Relaxed crystal structures

Ag2In2SeS3 (C2), relaxed in r2SCAN+rVV10:
{"group": "C2", "cell": {"a": 12.823, "b": 5.88, "c": 5.979, "beta": 117.41}, "sites": [["Ag", "4c", 0.1348, 0, 0.8651], ["In", "4c", 0.125, 0.486, 0.3769], ["Se", "2a", 0, 0.7453, 0], ["S", "2b", 0, 0.2495, 0.5], ["S", "4c", 0.248, 0.2331, 0.2634]]}

ZnInAsSe (R3m), relaxed in r2SCAN+rVV10:
{"group": "R3m", "cell": {"a": 4.174, "c": 20.289}, "sites": [["Zn", "3a", 0, 0, 0], ["In", "3a", 0, 0, 0.497], ["As", "3a", 0, 0, 0.1193], ["Se", "3a", 0, 0, 0.6279]]}

ZnInAsSe (Pmn21), relaxed in r2SCAN+rVV10:
{"group": "Pmn2_1", "cell": {"a": 4.172, "b": 8.318, "c": 5.839}, "sites": [["Zn", "2a", 0, 0.1214, 0], ["In", "2a", 0, 0.6225, -0.0037], ["As", "2a", 0, 0.3575, 0.7583], ["Se", "2a", 0, 0.8875, 0.737]]}

ZnInAsTe (R3m), relaxed in r2SCAN+rVV10:
{"group": "R3m", "cell": {"a": 4.304, "c": 21.124}, "sites": [["Zn", "3a", 0, 0, 0], ["In", "3a", 0, 0, 0.4874], ["As", "3a", 0, 0, 0.1148], ["Te", "3a", 0, 0, 0.6225]]}

ZnInAsTe (Pmn21), relaxed in r2SCAN+rVV10:
{"group": "Pmn2_1", "cell": {"a": 4.302, "b": 8.614, "c": 6.084}, "sites": [["Zn", "2a", 0, 0.1349, 0], ["In", "2a", 0, 0.6102, 0.0307], ["As", "2a", 0, 0.3661, 0.7744], ["Te", "2a", 0, 0.8795, 0.7543]]}

AgInS2 (P-4m2), relaxed in r2SCAN+rVV10:
{"group": "P-4m2", "cell": {"a": 3.998, "c": 6.052}, "sites": [["Ag", "1a", 0, 0, 0], ["In", "1c", 0.5, 0.5, 0.5], ["S", "2g", 0, 0.5, 0.2578]]}

CuInSe2 (I-42d), relaxed in r2SCAN+rVV10:
{"group": "I-42d", "cell": {"a": 5.776, "c": 11.622}, "sites": [["Cu", "4a", 0, 0, 0], ["In", "4b", 0, 0, 0.5], ["Se", "8d", 0.2192, 0.25, 0.125]]}
